Relaxed surfaces of Rb2CuP (Cmcm)

Miller indices refer to the conventional cell with roughly a = 10.2 Å, b = 7.7 Å, c = 5.8 Å. A slab's termination, or an adsorbate's site, needn't be the most stable one. Unless it was free, the lattice is the bulk crystal's, which may come from another functional.

A (110) slab (6 Cu, 6 P and 12 Rb atoms), relaxed in r2SCAN+rVV10:
24
Lattice="5.9144 0 0 0 6.3592 0 0 0 33.7672" pbc="T T F"
Rb 4.436 0.332 8.245
Rb 1.479 4.668 9.551
P 4.436 3.197 9.737
Cu 0.044 2.031 10.858
Cu 2.913 2.031 10.858
P 1.479 0.926 12.135
Rb 4.436 5.5 12.087
Rb 1.479 4.086 13.669
Rb 4.436 1.892 14.017
P 4.436 4.96 15.567
Rb 1.479 0.513 15.74
Cu 0 3.952 16.884
Cu 2.957 3.952 16.884
Rb 4.436 1.03 18.027
P 1.479 2.943 18.201
Rb 1.479 6.011 19.75
Rb 4.436 3.817 20.099
P 4.436 0.618 21.632
Rb 1.479 2.403 21.681
Cu 3.001 5.873 22.91
Cu 5.87 5.873 22.91
P 1.479 4.706 24.03
Rb 4.436 3.235 24.216
Rb 1.479 1.212 25.522
